Relaxed surfaces of La3Ga5O12 (Ia-3d)

Miller indices refer to the conventional cell with roughly a = 12.6 Å. A slab's termination, or an adsorbate's site, needn't be the most stable one. Unless it was free, the lattice is the bulk crystal's, which may come from another functional.

A (100) slab with Ga2La2 beyond the crystal's formula (Ga42La26O96, net moment 2.2 μB), relaxed in PBEsol:
164
Lattice="12.6242 0 0 0 12.6242 0 0 0 28.2642" pbc="T T F"
Ga 0 3.156 7.536
Ga 6.312 9.468 7.536
La 6.312 3.156 7.833
La 0 9.468 7.833
O 8.561 2.757 8.224
O 4.063 3.555 8.224
O 10.375 9.069 8.224
O 2.249 9.867 8.224
O 10.729 0.395 8.87
O 1.895 5.917 8.87
O 8.207 6.707 8.87
O 4.417 12.229 8.87
O 0.692 1.837 8.973
O 11.932 4.475 8.973
O 5.62 8.149 8.973
O 7.004 10.787 8.973
La 3.214 1.596 9.401
Ga 9.382 1.577 9.412
Ga 3.243 4.735 9.412
La 9.41 4.716 9.401
La 3.098 7.908 9.401
Ga 9.555 7.889 9.412
Ga 3.07 11.047 9.412
La 9.526 11.028 9.401
Ga 12.537 0.138 9.549
Ga 0.087 6.174 9.549
Ga 6.399 6.45 9.549
Ga 6.225 12.486 9.549
O 5.798 1.829 9.663
O 6.826 4.484 9.663
O 0.514 8.141 9.663
O 12.11 10.796 9.663
O 8.143 0.321 10.045
O 4.481 5.992 10.045
O 10.793 6.633 10.045
O 1.831 12.304 10.045
O 10.092 2.782 10.681
O 2.532 3.53 10.681
O 8.844 9.094 10.681
O 3.78 9.842 10.681
La 0 3.156 10.895
Ga 6.312 3.156 10.948
Ga 0 9.468 10.948
La 6.312 9.468 10.895
O 12.213 0.697 11.358
O 0.411 5.616 11.358
O 6.723 7.009 11.358
O 5.901 11.928 11.358
O 3.579 1.291 11.866
O 9.045 5.021 11.866
O 2.733 7.603 11.866
O 9.891 11.333 11.866
O 7.593 2.506 12.143
O 5.031 3.806 12.143
O 11.344 8.818 12.143
O 1.281 10.118 12.143
Ga 9.473 3.145 12.538
Ga 3.151 3.167 12.538
Ga 3.161 9.479 12.538
Ga 9.463 9.457 12.538
La 1.581 0.021 12.56
Ga 4.717 0.007 12.607
Ga 1.595 6.319 12.607
La 4.731 6.333 12.56
Ga 7.907 6.305 12.607
La 11.043 6.291 12.56
La 7.893 12.603 12.56
Ga 11.029 12.618 12.607
O 1.292 2.527 12.928
O 11.332 3.786 12.928
O 5.02 8.839 12.928
O 7.604 10.098 12.928
O 9.835 1.277 13.221
O 2.789 5.035 13.221
O 9.101 7.59 13.221
O 3.523 11.347 13.221
O 5.923 0.654 13.866
O 6.701 5.658 13.866
O 0.389 6.966 13.866
O 12.236 11.97 13.866
Ga 0 3.156 14.132
La 6.312 3.156 14.132
La 0 9.468 14.132
Ga 6.312 9.468 14.132
O 3.81 2.767 14.398
O 8.814 3.545 14.398
O 2.502 9.08 14.398
O 10.122 9.857 14.398
O 1.879 0.367 15.043
O 10.746 5.945 15.043
O 4.434 6.679 15.043
O 8.191 12.257 15.043
O 11.995 1.864 15.336
O 0.629 4.448 15.336
O 6.942 8.176 15.336
O 5.683 10.76 15.336
Ga 0.011 0.005 15.726
Ga 3.163 1.561 15.657
La 9.49 1.575 15.704
La 3.135 4.737 15.704
Ga 9.461 4.751 15.657
Ga 6.301 6.317 15.726
Ga 12.613 6.307 15.726
Ga 3.149 7.873 15.657
La 9.447 7.887 15.704
La 3.177 11.049 15.704
Ga 9.475 11.063 15.657
Ga 6.323 12.619 15.726
O 6.962 1.875 16.121
O 5.662 4.437 16.121
O 11.974 8.188 16.121
O 0.65 10.749 16.121
O 4.447 0.423 16.398
O 8.177 5.889 16.398
O 1.865 6.735 16.398
O 10.759 12.201 16.398
O 2.459 2.745 16.906
O 10.165 3.567 16.906
O 3.853 9.057 16.906
O 8.772 9.879 16.906
Ga 6.312 3.156 17.316
Ga 0 9.468 17.316
La 0 3.156 17.369
La 6.312 9.468 17.369
O 0.374 0.624 17.583
O 12.25 5.688 17.583
O 5.938 6.936 17.583
O 6.686 12.001 17.583
O 9.148 1.325 18.219
O 3.477 4.987 18.219
O 9.789 7.637 18.219
O 2.835 11.299 18.219
O 4.985 2.642 18.601
O 7.64 3.67 18.601
O 1.327 8.954 18.601
O 11.297 9.982 18.601
Ga 3.018 3.069 18.715
Ga 9.606 3.243 18.715
Ga 3.294 9.381 18.715
Ga 9.33 9.555 18.715
La 4.752 0.058 18.864
Ga 7.891 0.087 18.852
Ga 4.733 6.226 18.852
La 7.872 6.254 18.864
La 1.56 6.37 18.864
Ga 11.045 6.399 18.852
Ga 1.579 12.538 18.852
La 11.065 12.566 18.864
O 11.305 2.464 19.291
O 1.319 3.848 19.291
O 7.631 8.776 19.291
O 4.993 10.16 19.291
O 2.761 1.261 19.395
O 9.863 5.051 19.395
O 3.551 7.573 19.395
O 9.073 11.363 19.395
O 6.711 0.907 20.04
O 5.913 5.405 20.04
O 12.225 7.219 20.04
O 0.399 11.717 20.04
La 6.312 3.156 20.431
La 0 9.468 20.431
Ga 0 3.156 20.728
Ga 6.312 9.468 20.728
